Relaxed structures from a DFT study of these cases:
- tetrakis(tert-butoxo)hafnium adsorbed on a full inhibitor layer of butylphosphonic acid (bound by BuPO3H2 + OH* → PC4H10O3* + H2O; 3.3 per nm²) on amorphous HfO2 with 6.7 OH per nm²
- the reaction [C4H10O3P]H* + Hf(OtBu)4 → [C4H10O3P]Hf(OtBu)3* + tBuOH (Hf(OtBu)4 = tetrakis(tert-butoxo)hafnium) at a full inhibitor layer of butylphosphonic acid (bound by BuPO3H2 + OH* → PC4H10O3* + H2O; 3.3 per nm²) on amorphous HfO2 with 6.7 OH per nm²
- the reaction O-H* + Hf(OtBu)4 → O-Hf(OtBu)3* + tBuOH (Hf(OtBu)4 = tetrakis(tert-butoxo)hafnium) at a full inhibitor layer of butylphosphonic acid (bound by BuPO3H2 + OH* → PC4H10O3* + H2O; 3.3 per nm²) on amorphous HfO2 with 6.7 OH per nm²
- tetrakis(tert-butoxo)hafnium adsorbed on a full inhibitor layer of butylphosphonic acid (bound by BuPO3H2 + OH* → PC4H10O3* + H2O; 3.3 per nm²), less one molecule per cell, on amorphous HfO2 with 6.7 OH per nm²
- the reaction [C4H9O3P]H* + Hf(OtBu)4 → [C4H9O3P]Hf(OtBu)3* + tBuOH (Hf(OtBu)4 = tetrakis(tert-butoxo)hafnium) at a full inhibitor layer of butylphosphonic acid (bound by BuPO3H2 + OH* → PC4H10O3* + H2O; 3.3 per nm²), less one molecule per cell, on amorphous HfO2 with 6.7 OH per nm²
- the reaction O-H* + Hf(OtBu)4 → O-Hf(OtBu)3* + tBuOH (Hf(OtBu)4 = tetrakis(tert-butoxo)hafnium) at a full inhibitor layer of butylphosphonic acid (bound by BuPO3H2 + OH* → PC4H10O3* + H2O; 3.3 per nm²), less one molecule per cell, on amorphous HfO2 with 6.7 OH per nm²

They can include metastable forms and reference structures, such as a clean host or a free molecule. Learned potentials proposed many of the starting structures, and made any amorphous part.

A slab (C12H41Hf28O69P3), relaxed in r2SCAN+rVV10 with the first 49 atoms held:
153
Lattice="11.0452 0 0 -0.3012 10.8186 0 0 0 32.5" pbc="T T F"
H 3.936 6.808 6
O 4.147 7.473 6.655
H 0.503 1.544 7.021
H 2.618 3.776 7.005
O 1.034 0.885 7.479
O 1.971 3.436 7.627
H 6.892 8.544 7.691
O 1.544 9.102 7.869
O 9.528 8.735 8.066
Hf 3.057 7.979 8.209
H 4.377 10.627 8.22
O 2.018 6.307 8.3
O 4.565 9.685 8.312
O 6.901 8.257 8.61
Hf -0.088 9.996 8.559
O 10.165 4.413 8.75
Hf 2.333 1.742 8.914
O 4.261 1.958 8.916
Hf 1.026 4.792 8.981
H 6.879 6.044 8.958
O 9.872 0.572 9.287
O 6.962 5.309 9.578
O 7.571 2.533 9.751
Hf 8.725 8.243 9.782
O 1.72 0.124 9.932
Hf 5.617 9.168 10.042
O 1.548 3.061 10.13
Hf 8.717 4.309 10.109
O 3.958 7.954 10.117
Hf 5.618 2.347 10.356
O 9.403 6.454 10.389
O 10.53 9.066 10.431
O 5.564 0.263 10.567
Hf 8.797 1.012 10.78
O 7.66 9.826 10.836
O 0.983 5.385 10.872
O 5.046 4.194 10.951
O 6.887 7.56 10.973
O 9.74 2.813 11.216
Hf 6.206 5.764 11.69
O 1.466 8.172 11.661
Hf 0.733 10.249 11.7
Hf -0.152 6.857 11.828
Hf 0.517 3.438 11.92
O 7.726 4.499 11.956
O 4.279 2.079 12.061
O 6.846 1.814 12.203
Hf 3.387 7.977 12.179
O 5.192 9.052 12.168
O 9.942 0.165 12.269
O 0.981 1.452 12.311
O 4.206 6.096 12.371
O 10.347 5.027 12.638
O 2.823 10.147 12.576
Hf 5.15 0.301 12.67
Hf 7.392 8.697 12.731
Hf 4.024 4.008 12.757
O 9.403 8.087 12.77
O 2.14 3.776 13.176
O 6.763 6.862 13.39
O 6.69 10.458 13.485
Hf 7.447 3.091 13.646
O 0.447 9.876 13.69
O 0.389 6.865 13.931
Hf 10.818 1.053 13.981
O 5.625 4.086 13.964
O 8.872 1.758 14.247
O 0.005 3.122 14.195
O 3.102 8.033 14.239
O 8.218 4.843 14.502
O 4.423 0.232 14.58
Hf 10.223 5.087 14.673
Hf 10.166 8.556 14.726
Hf 2.25 10.078 14.72
O 7.92 8.733 14.824
H 4.767 6.983 14.946
O 1.656 1.118 15.005
Hf 7.936 0.136 15.123
O 6.57 1.812 15.142
O 3.262 5.092 15.058
Hf 1.871 3.31 15.243
Hf 7.439 6.634 15.299
Hf 1.941 6.807 15.404
O 9.637 10.507 15.356
O 5.337 6.574 15.616
O 3.794 2.732 15.719
O 9.478 6.826 15.659
O 0.89 5.084 15.792
O 0.967 8.616 15.782
Hf 4.968 4.489 16.06
Hf 4.988 1.178 16.314
O 9.612 3.93 16.502
O 6.911 5.134 16.693
O 3.198 10.171 16.718
H 7.58 4.447 16.82
O 6.361 10.629 16.756
O 0.822 2.776 17.056
H 6.371 9.721 17.101
O 2.596 6.955 17.348
O 7.057 7.84 17.284
O 5.781 2.868 17.358
P 10.526 3.305 17.533
H 1.094 0.431 17.749
H 6.198 7.558 17.743
H 9.846 9.89 17.788
O 4.181 5.074 17.861
H 7.764 7.787 17.937
O 9.759 2.027 18.13
H 8.801 2.156 18.136
H 0.989 8.652 18.117
H 5.36 2.957 18.222
P 2.987 10.572 18.21
O 4.074 1.064 18.29
P 3.675 6.452 18.322
H 0.367 5.236 18.513
H 8.968 5.605 18.545
O 4.802 7.473 18.479
H 9.777 8.343 18.628
C 1.25 10.732 18.599
C 10.116 9.386 18.722
H 4.147 8.723 18.842
C 0.594 9.362 18.844
C 10.747 4.452 18.892
O 3.558 9.514 19.18
C 9.428 5.056 19.375
H 1.458 0.584 19.458
H 8.721 4.26 19.641
H 0.225 3.93 19.7
H 2.166 5.44 19.843
H 0.883 9.002 19.837
H 8.327 10.073 19.758
C 2.926 6.221 19.933
C 9.411 10.048 19.898
H 10.047 0.261 20.023
H 2.412 7.153 20.189
H 7.812 7.177 20.227
H 10.308 6.779 20.316
C 9.599 5.983 20.573
H 4.482 4.944 20.712
H 9.615 9.509 20.828
C 3.951 5.857 21.007
C 8.274 6.584 21.023
H 4.705 6.648 21.066
H 7.56 5.802 21.293
H 10.053 5.425 21.4
H 8.398 7.239 21.887
H 2.573 4.853 22.32
C 3.318 5.654 22.378
H 2.772 6.562 22.658
H 4.885 4.401 23.202
C 4.352 5.323 23.446
H 5.094 6.121 23.527
H 3.893 5.193 24.428

A slab (C12H41Hf28O69P3), relaxed in r2SCAN+rVV10 with the first 49 atoms held:
153
Lattice="11.0452 0 0 -0.3012 10.8186 0 0 0 32.5" pbc="T T F"
H 3.936 6.808 6
O 4.147 7.473 6.655
H 0.503 1.544 7.021
H 2.618 3.776 7.005
O 1.034 0.885 7.479
O 1.971 3.436 7.627
H 6.892 8.544 7.691
O 1.544 9.102 7.869
O 9.528 8.735 8.066
Hf 3.057 7.979 8.209
H 4.377 10.627 8.22
O 2.018 6.307 8.3
O 4.565 9.685 8.312
O 6.901 8.257 8.61
Hf -0.088 9.996 8.559
O 10.165 4.413 8.75
Hf 2.333 1.742 8.914
O 4.261 1.958 8.916
Hf 1.026 4.792 8.981
H 6.879 6.044 8.958
O 9.872 0.572 9.287
O 6.962 5.309 9.578
O 7.571 2.533 9.751
Hf 8.725 8.243 9.782
O 1.72 0.124 9.932
Hf 5.617 9.168 10.042
O 1.548 3.061 10.13
Hf 8.717 4.309 10.109
O 3.958 7.954 10.117
Hf 5.618 2.347 10.356
O 9.403 6.454 10.389
O 10.53 9.066 10.431
O 5.564 0.263 10.567
Hf 8.797 1.012 10.78
O 7.66 9.826 10.836
O 0.983 5.385 10.872
O 5.046 4.194 10.951
O 6.887 7.56 10.973
O 9.74 2.813 11.216
Hf 6.206 5.764 11.69
O 1.466 8.172 11.661
Hf 0.733 10.249 11.7
Hf -0.152 6.857 11.828
Hf 0.517 3.438 11.92
O 7.726 4.499 11.956
O 4.279 2.079 12.061
O 6.846 1.814 12.203
Hf 3.387 7.977 12.179
O 5.192 9.052 12.168
O 9.935 0.159 12.272
O 0.978 1.45 12.304
O 4.21 6.098 12.369
O 2.814 10.146 12.571
Hf 5.161 0.305 12.669
O 10.358 5.029 12.657
Hf 7.398 8.697 12.735
Hf 4.023 4.01 12.76
O 9.402 8.087 12.769
O 2.137 3.767 13.165
O 6.772 6.863 13.397
O 6.695 10.454 13.495
Hf 7.451 3.089 13.645
O 0.434 9.876 13.69
O 0.379 6.881 13.937
Hf 10.82 1.052 13.961
O 5.632 4.085 13.96
O 8.878 1.751 14.241
O 0.002 3.114 14.199
O 3.099 8.039 14.233
O 8.221 4.832 14.52
O 4.412 0.244 14.561
Hf 10.227 5.078 14.698
Hf 10.172 8.55 14.733
Hf 2.252 10.082 14.711
O 7.944 8.745 14.836
O 1.644 1.11 15.003
O 3.267 5.094 15.022
H 4.767 6.99 14.957
Hf 7.936 0.143 15.137
O 6.572 1.8 15.127
Hf 1.875 3.315 15.234
Hf 7.441 6.624 15.307
Hf 1.94 6.815 15.398
O 9.663 10.53 15.422
O 5.337 6.579 15.624
O 3.786 2.724 15.695
O 9.476 6.822 15.665
O 0.905 5.088 15.782
O 0.962 8.625 15.792
Hf 4.959 4.487 16.044
Hf 4.994 1.172 16.304
O 9.637 3.912 16.552
O 6.902 5.128 16.702
O 3.237 10.166 16.69
O 6.333 10.601 16.725
H 10.131 0.853 16.823
H 7.557 4.428 16.84
O 0.847 2.779 17.035
H 6.343 9.702 17.091
O 5.743 2.877 17.318
O 2.635 7.007 17.309
O 7.033 7.809 17.316
O 9.739 1.522 17.433
P 10.428 2.967 17.426
O 4.118 5.036 17.833
H 6.178 7.508 17.757
H 1.34 0.835 17.934
H 7.726 7.697 17.976
H 0.823 9.905 18.037
H 5.377 2.959 18.205
P 3.046 10.521 18.196
O 4.187 0.979 18.311
P 3.623 6.408 18.32
C 1.313 10.765 18.51
O 4.778 7.373 18.593
H 7.764 2.438 18.8
H 4.144 8.617 18.879
H 8.614 4.774 18.96
C 10.357 3.521 19.13
H 0.036 4.342 19.165
O 3.534 9.43 19.164
C 8.995 3.999 19.634
H 1.823 5.551 19.571
H 6.262 4.246 19.726
H 10.754 2.719 19.761
C 7.953 2.895 19.774
C 2.721 6.116 19.84
C 1.207 0.087 19.976
H 0.126 0.265 20.004
H 1.88 2.131 20.144
H 2.393 7.09 20.216
C 6.646 3.428 20.344
H 8.35 2.101 20.417
H 5.882 2.646 20.389
H 3.866 4.407 20.463
H 1.077 9.958 20.496
H 9.142 4.48 20.607
C 1.92 1.206 20.731
H 2.984 0.963 20.825
C 3.538 5.362 20.885
H 4.448 5.927 21.115
H 6.778 3.819 21.356
H 1.86 4.523 21.93
H 0.265 1.73 22.033
C 1.312 1.422 22.109
C 2.762 5.099 22.169
H 2.417 6.049 22.59
H 1.337 0.498 22.693
H 1.845 2.186 22.675
H 3.957 3.4 22.788
C 3.599 4.349 23.196
H 4.477 4.933 23.482
H 3.032 4.132 24.103

A slab (C12H41Hf28O69P3), relaxed in r2SCAN+rVV10 with the first 49 atoms held:
153
Lattice="11.0452 0 0 -0.3012 10.8186 0 0 0 32.5" pbc="T T F"
H 3.936 6.808 6
O 4.147 7.473 6.655
H 0.503 1.544 7.021
H 2.618 3.776 7.005
O 1.034 0.885 7.479
O 1.971 3.436 7.627
H 6.892 8.544 7.691
O 1.544 9.102 7.869
O 9.528 8.735 8.066
Hf 3.057 7.979 8.209
H 4.377 10.627 8.22
O 2.018 6.307 8.3
O 4.565 9.685 8.312
O 6.901 8.257 8.61
Hf -0.088 9.996 8.559
O 10.165 4.413 8.75
Hf 2.333 1.742 8.914
O 4.261 1.958 8.916
Hf 1.026 4.792 8.981
H 6.879 6.044 8.958
O 9.872 0.572 9.287
O 6.962 5.309 9.578
O 7.571 2.533 9.751
Hf 8.725 8.243 9.782
O 1.72 0.124 9.932
Hf 5.617 9.168 10.042
O 1.548 3.061 10.13
Hf 8.717 4.309 10.109
O 3.958 7.954 10.117
Hf 5.618 2.347 10.356
O 9.403 6.454 10.389
O 10.53 9.066 10.431
O 5.564 0.263 10.567
Hf 8.797 1.012 10.78
O 7.66 9.826 10.836
O 0.983 5.385 10.872
O 5.046 4.194 10.951
O 6.887 7.56 10.973
O 9.74 2.813 11.216
Hf 6.206 5.764 11.69
O 1.466 8.172 11.661
Hf 0.733 10.249 11.7
Hf -0.152 6.857 11.828
Hf 0.517 3.438 11.92
O 7.726 4.499 11.956
O 4.279 2.079 12.061
O 6.846 1.814 12.203
Hf 3.387 7.977 12.179
O 5.192 9.052 12.168
O 9.947 0.155 12.256
O 0.979 1.456 12.306
O 4.202 6.097 12.362
O 2.82 10.152 12.563
Hf 5.154 0.304 12.671
O 10.359 5.033 12.657
Hf 7.391 8.703 12.737
Hf 4.029 4.012 12.776
O 9.39 8.091 12.793
O 2.138 3.785 13.183
O 6.763 6.855 13.37
O 6.7 10.447 13.516
Hf 7.441 3.066 13.654
O 0.442 9.88 13.691
O 0.396 6.877 13.933
Hf 10.81 1.044 13.953
O 5.645 4.131 13.975
O 8.871 1.729 14.233
O -0.011 3.109 14.194
O 3.108 8.068 14.24
O 4.403 0.284 14.549
O 8.235 4.808 14.509
Hf 10.249 5.068 14.698
Hf 10.184 8.548 14.749
Hf 2.261 10.096 14.723
O 7.89 8.697 14.901
O 1.633 1.129 15.002
O 3.293 5.184 15.023
O 6.57 1.799 15.115
H 4.815 7.158 15.07
Hf 7.916 0.146 15.172
Hf 1.862 3.298 15.243
Hf 7.474 6.579 15.222
Hf 1.947 6.821 15.383
O 9.643 10.495 15.384
O 3.796 2.799 15.637
O 9.483 6.803 15.642
O 5.401 6.696 15.69
O 0.921 5.078 15.779
O 0.958 8.634 15.789
Hf 4.957 4.585 16.058
Hf 4.947 1.233 16.303
O 9.624 3.945 16.575
O 6.915 5.261 16.749
O 3.229 10.245 16.67
H 10.166 0.811 16.793
O 6.288 10.663 16.76
H 7.557 4.56 16.939
O 0.805 2.761 17.033
O 9.66 1.505 17.27
O 5.743 2.965 17.265
O 2.581 7.027 17.322
H 6.149 9.872 17.289
P 10.38 2.935 17.406
O 4.04 5.027 17.84
H 0.875 9.895 18.024
H 1.339 0.835 18.06
H 5.479 3.051 18.189
P 3.095 10.54 18.22
O 4.166 1.063 18.274
P 3.413 6.312 18.384
C 1.349 10.729 18.555
H 7.66 2.162 18.683
O 4.545 7.242 18.885
H 8.457 4.489 19.014
H 4.204 8.264 18.975
C 10.25 3.329 19.146
O 3.695 9.492 19.106
H 10.915 4.185 19.288
H 1.609 5.182 19.344
C 8.847 3.685 19.648
C 7.839 2.54 19.692
H 10.685 2.495 19.705
C 2.352 5.876 19.748
H 5.856 6.275 19.909
H 6.891 2.959 20.042
H 1.82 6.787 20.044
C 0.97 10.726 20.033
H 7.269 5.753 20.13
H -0.12 10.814 20.107
H 9.144 0.885 20.233
H 1.781 1.979 20.349
O 6.372 5.664 20.457
H 1.231 9.759 20.473
C 8.251 1.393 20.603
H 3.668 4.391 20.598
H 7.457 0.648 20.667
H 8.951 4.1 20.657
H 3.002 0.855 20.895
C 1.92 1.016 20.856
C 3.094 5.261 20.934
H 3.826 5.977 21.318
H 8.459 1.747 21.617
H 1.458 4.083 21.687
C 2.149 4.851 22.057
H 0.275 1.295 22.242
C 1.345 1.07 22.264
H 1.531 5.71 22.34
H 1.466 0.107 22.767
H 1.834 1.827 22.876
H 3.533 3.483 23.009
C 2.9 4.332 23.275
H 3.549 5.106 23.689
H 2.218 4.011 24.064

A slab (C28H77Hf29O73P3), relaxed in r2SCAN+rVV10 with the first 49 atoms held:
210
Lattice="11.0452 0 0 -0.3012 10.8186 0 0 0 35" pbc="T T F"
H 3.936 6.808 6
O 4.147 7.473 6.655
H 0.503 1.544 7.021
H 2.618 3.776 7.005
O 1.034 0.885 7.479
O 1.971 3.436 7.627
H 6.892 8.544 7.691
O 1.544 9.102 7.87
O 9.528 8.735 8.066
Hf 3.057 7.979 8.209
H 4.377 10.627 8.22
O 2.018 6.307 8.3
O 4.565 9.685 8.311
O 6.901 8.257 8.61
Hf -0.088 9.996 8.559
O 10.165 4.413 8.75
Hf 2.333 1.742 8.914
O 4.261 1.958 8.916
Hf 1.026 4.792 8.981
H 6.879 6.044 8.958
O 9.872 0.572 9.287
O 6.962 5.309 9.578
O 7.571 2.533 9.751
Hf 8.725 8.243 9.782
O 1.72 0.124 9.932
Hf 5.617 9.168 10.042
O 1.548 3.061 10.13
Hf 8.717 4.309 10.109
O 3.958 7.954 10.117
Hf 5.618 2.347 10.356
O 9.403 6.454 10.389
O 10.53 9.066 10.431
O 5.564 0.263 10.567
Hf 8.797 1.012 10.78
O 7.66 9.826 10.836
O 0.983 5.385 10.872
O 5.046 4.194 10.951
O 6.887 7.56 10.973
O 9.74 2.813 11.216
Hf 6.206 5.764 11.69
O 1.466 8.172 11.661
Hf 0.733 10.249 11.7
Hf -0.152 6.857 11.828
Hf 0.517 3.438 11.92
O 7.726 4.499 11.956
O 4.279 2.079 12.061
O 6.846 1.814 12.203
Hf 3.387 7.977 12.179
O 5.192 9.052 12.168
O 9.958 0.151 12.245
O 0.982 1.46 12.309
O 4.2 6.097 12.358
O 2.821 10.151 12.559
Hf 5.157 0.304 12.667
O 10.362 5.031 12.66
Hf 7.389 8.703 12.742
Hf 4.025 4.011 12.777
O 9.392 8.087 12.789
O 2.133 3.786 13.196
O 6.763 6.853 13.374
O 6.696 10.448 13.526
Hf 7.447 3.077 13.645
O 0.446 9.878 13.688
Hf 10.809 1.042 13.947
O 0.403 6.87 13.935
O 5.646 4.142 13.967
O 8.867 1.724 14.201
O -0.017 3.108 14.209
O 3.108 8.075 14.244
O 4.397 0.297 14.54
O 8.242 4.813 14.511
Hf 10.252 5.069 14.704
Hf 10.187 8.542 14.741
Hf 2.259 10.095 14.716
O 7.893 8.694 14.893
O 1.624 1.13 15.007
O 3.301 5.208 15.026
O 6.578 1.822 15.118
H 4.819 7.183 15.098
Hf 7.922 0.158 15.176
Hf 7.478 6.59 15.23
Hf 1.851 3.288 15.254
Hf 1.949 6.823 15.391
O 9.643 10.478 15.355
O 3.797 2.814 15.621
O 9.491 6.803 15.646
O 5.406 6.715 15.714
O 0.925 5.073 15.791
O 0.958 8.634 15.79
Hf 4.959 4.594 16.05
Hf 4.953 1.25 16.28
O 9.624 3.975 16.61
H 10.176 0.781 16.742
O 6.913 5.246 16.73
O 3.207 10.244 16.655
O 6.264 10.676 16.737
H 7.563 4.558 16.94
O 9.61 1.505 17.086
O 0.786 2.745 17.055
O 5.74 2.967 17.286
H 6.127 9.909 17.305
P 10.35 2.903 17.39
O 2.55 7.004 17.353
O 4.031 5.004 17.83
H 8.531 7.869 17.807
H 6.748 7.861 17.922
H 1.32 0.578 18.181
O 4.159 1.073 18.247
H 5.386 3.027 18.182
P 3.178 10.506 18.206
P 3.248 6.173 18.431
C 7.674 8.211 18.396
H 7.687 9.304 18.423
H 1.019 9.64 18.381
C 1.474 10.571 18.741
H 7.95 3.007 18.829
H 1.185 5.197 18.881
O 3.979 9.485 18.97
C 10.104 3.12 19.148
H 4.029 8.144 19.07
O 4.214 7.093 19.215
H 8.896 0.665 19.267
H 8.701 5.811 19.261
H 10.354 4.161 19.363
H 6.941 5.729 19.355
H 6.444 1.06 19.465
C 2.027 5.466 19.529
C 8.678 2.778 19.617
H 10.843 2.505 19.673
C 7.831 6.153 19.827
C 7.771 7.672 19.82
H 2.44 4.528 19.911
H 9.878 8.028 20.001
C 8.514 1.325 20.052
H 2.017 2.046 20.143
H 5.823 7.652 20.117
H 1.259 7.34 20.306
C 1.281 10.755 20.251
C 7.066 0.975 20.36
H 8.422 3.427 20.46
O 6.578 8.105 20.531
C 8.958 8.285 20.533
H 0.203 10.779 20.452
H 8.861 9.371 20.569
C 1.585 6.363 20.683
H 6.669 10.774 20.737
H 3.322 1.085 20.797
C 2.233 1.201 20.809
H 1.678 9.885 20.786
H 9.143 1.151 20.934
H 10.594 5.703 20.873
H 7.892 5.791 20.854
H 4.331 9.5 20.854
H 5.875 4.296 20.997
H 6.65 1.646 21.117
H 4.24 4.916 21.266
H 2.443 6.567 21.333
C 0.456 5.724 21.487
H 9.022 7.924 21.558
C 5.054 4.344 21.715
H 0.709 4.677 21.697
O 4.383 9.23 21.779
H 4.705 3.326 21.912
C 1.764 1.506 22.224
H 0.688 1.702 22.251
H 2.275 2.38 22.636
H 0.061 7.529 22.61
H 9.758 10.438 22.612
O 5.873 6.36 22.693
C 0.177 6.458 22.788
Hf 5.782 8.313 22.814
H 1.961 0.661 22.888
H 7.543 4.331 22.88
H 8.037 1.077 22.999
C 5.504 5.036 23.004
O 7.476 9.243 23.143
H 10.312 6.095 23.269
H 1.003 6.334 23.488
C 6.715 4.317 23.593
H 3.483 5.545 23.566
H 2.453 8.84 23.558
C 9.656 10.086 23.64
H 10.083 9.084 23.706
H 6.482 3.276 23.829
C 7.91 0.657 23.998
C 4.354 5.054 24.009
H 4.136 0.112 24.058
C 8.188 10.063 24.055
H 6.843 0.631 24.225
H 4.07 4.041 24.303
H 10.235 10.747 24.289
H 7.041 4.819 24.507
O 4.884 8.574 24.502
C 2.5 8.58 24.618
H 8.403 1.316 24.717
H 2.48 7.494 24.713
H 4.643 5.616 24.899
H 1.622 8.987 25.126
C 3.839 10.64 25.111
C 3.793 9.118 25.225
H 8.452 8.47 25.488
C 8.053 9.487 25.462
H 5.047 0.209 25.581
H 3.278 0.277 25.605
H 7.002 9.449 25.753
H 8.601 10.092 26.188
H 3.919 7.592 26.747
C 3.925 8.682 26.681
H 4.864 9.047 27.101
H 3.101 9.072 27.282

A slab (C24H67Hf29O72P3), relaxed in r2SCAN+rVV10 with the first 49 atoms held:
195
Lattice="11.0452 0 0 -0.3012 10.8186 0 0 0 35" pbc="T T F"
H 3.936 6.808 6
O 4.147 7.473 6.655
H 0.503 1.544 7.021
H 2.618 3.776 7.005
O 1.034 0.885 7.479
O 1.971 3.436 7.627
H 6.892 8.544 7.691
O 1.544 9.102 7.869
O 9.528 8.735 8.066
Hf 3.057 7.979 8.209
H 4.377 10.627 8.22
O 2.018 6.307 8.3
O 4.565 9.685 8.311
O 6.901 8.257 8.61
Hf -0.088 9.996 8.559
O 10.165 4.413 8.75
Hf 2.333 1.742 8.914
O 4.261 1.958 8.916
Hf 1.026 4.792 8.981
H 6.879 6.044 8.958
O 9.872 0.572 9.287
O 6.962 5.309 9.578
O 7.571 2.533 9.751
Hf 8.725 8.243 9.782
O 1.72 0.124 9.932
Hf 5.617 9.168 10.042
O 1.548 3.061 10.13
Hf 8.717 4.309 10.109
O 3.958 7.954 10.117
Hf 5.618 2.347 10.356
O 9.403 6.454 10.389
O 10.53 9.066 10.431
O 5.564 0.263 10.567
Hf 8.797 1.012 10.78
O 7.66 9.826 10.836
O 0.983 5.385 10.872
O 5.046 4.194 10.951
O 6.887 7.56 10.973
O 9.74 2.813 11.216
Hf 6.206 5.764 11.69
O 1.466 8.172 11.661
Hf 0.733 10.249 11.7
Hf -0.152 6.857 11.828
Hf 0.517 3.438 11.92
O 7.726 4.499 11.956
O 4.279 2.079 12.061
O 6.846 1.814 12.203
Hf 3.387 7.977 12.179
O 5.192 9.052 12.168
O 9.949 0.154 12.25
O 0.984 1.452 12.308
O 4.2 6.095 12.363
O 10.353 5.027 12.641
O 2.82 10.152 12.567
Hf 5.161 0.307 12.674
Hf 7.38 8.704 12.747
Hf 4.036 4.012 12.78
O 9.381 8.086 12.786
O 2.144 3.782 13.185
O 6.737 6.863 13.386
O 6.685 10.446 13.546
Hf 7.44 3.069 13.661
O 0.435 9.875 13.684
Hf 10.8 1.042 13.944
O 0.389 6.875 13.92
O 5.636 4.117 13.997
O 8.86 1.717 14.234
O -0.005 3.104 14.175
O 3.109 8.067 14.236
O 8.218 4.835 14.476
O 4.393 0.292 14.559
Hf 10.237 5.068 14.677
Hf 10.17 8.534 14.738
Hf 2.251 10.084 14.696
O 7.896 8.694 14.895
O 1.62 1.117 15.023
O 3.294 5.17 15.032
O 6.571 1.811 15.141
H 4.808 7.183 15.149
Hf 7.916 0.128 15.213
Hf 1.865 3.298 15.237
Hf 7.461 6.58 15.241
Hf 1.944 6.817 15.373
O 9.648 10.479 15.373
O 9.477 6.795 15.639
O 3.788 2.779 15.675
O 0.914 5.08 15.765
O 5.393 6.706 15.759
O 0.952 8.625 15.775
Hf 4.93 4.568 16.101
Hf 4.992 1.201 16.306
O 9.592 3.906 16.439
H 10.178 0.779 16.684
O 6.902 5.213 16.733
O 3.23 10.122 16.659
O 6.301 10.648 16.796
H 7.555 4.528 16.939
O 0.78 2.805 17.048
O 9.663 1.479 17.148
O 5.702 2.932 17.337
P 10.329 2.926 17.323
O 2.605 7.031 17.292
H 6.301 9.885 17.454
H 1.239 0.785 17.621
H 5.707 7.974 17.828
O 3.989 5.014 17.87
H 0.728 9.872 17.892
P 2.93 10.564 18.114
O 4.035 1.04 18.239
H 5.331 3.011 18.225
C 1.18 10.784 18.3
H 7.877 2.87 18.403
P 3.172 6.187 18.446
O 6.238 8.486 18.453
H 1.405 4.663 18.788
C 9.93 3.341 19.001
H 10.077 4.419 19.095
H 3.526 8.581 19.106
H 0.981 6.309 19.241
O 3.433 9.58 19.196
C 8.479 2.929 19.316
C 1.754 5.538 19.345
O 4.008 7.087 19.347
H 8.937 0.846 19.411
H 6.383 1.101 19.494
C 0.997 0.253 19.719
H 10.982 0.511 19.661
H 10.627 2.851 19.683
H 1.698 2.288 19.864
H 8.024 3.716 19.915
C 8.431 1.588 20.034
H 6.018 3.554 20.135
H 4.507 4.427 20.332
H 0.746 10.154 20.312
C 7.042 1.073 20.366
C 1.751 1.36 20.447
Hf 5.935 7.848 20.424
H 2.815 1.115 20.496
H 7.103 0.039 20.705
C 1.978 5.242 20.826
H 10.025 7.915 20.766
C 5.31 3.93 20.869
H 9.02 1.67 20.954
H 2.638 4.381 20.952
O 6.379 6.04 20.973
O 7.548 8.721 21.078
H 6.576 1.657 21.157
H 0.271 4.027 21.326
H -0.053 5.74 21.291
H 2.5 6.097 21.264
H 2.248 9.294 21.283
H 9.603 10.349 21.306
H 4.898 3.082 21.423
H 4.453 0.194 21.56
C 0.686 4.999 21.595
H 9.067 6.664 21.582
H 8.002 4.097 21.745
C 9.556 7.632 21.713
C 5.989 4.94 21.787
O 4.707 8.484 21.764
C 1.227 1.571 21.86
H 0.169 1.845 21.865
C 8.517 8.671 22.108
H 2.211 7.877 22.339
C 2.431 8.945 22.296
C 9.166 10.04 22.253
H 1.323 0.653 22.442
H 1.782 2.355 22.376
H 4.151 5.886 22.435
C 7.229 4.356 22.467
H 10.333 7.538 22.475
C 4.244 10.668 22.591
H 8.426 10.784 22.554
C 3.888 9.187 22.676
H 5.58 0.002 22.906
C 5.02 5.397 22.873
H 6.968 3.457 23.03
H 1.754 9.458 22.983
H 9.955 10.012 23.008
C 0.885 5.067 23.103
H 3.892 0.451 23.229
H 7.651 5.084 23.164
H 7.33 7.337 23.326
H 1.641 4.353 23.438
H 1.222 6.061 23.409
C 7.856 8.287 23.427
H 4.682 4.543 23.465
H 5.505 6.11 23.54
H -0.041 4.849 23.637
H 7.134 9.053 23.712
C 4.122 8.667 24.094
H 3.825 7.621 24.172
H 8.598 8.195 24.224
H 5.172 8.751 24.372
H 3.529 9.246 24.805
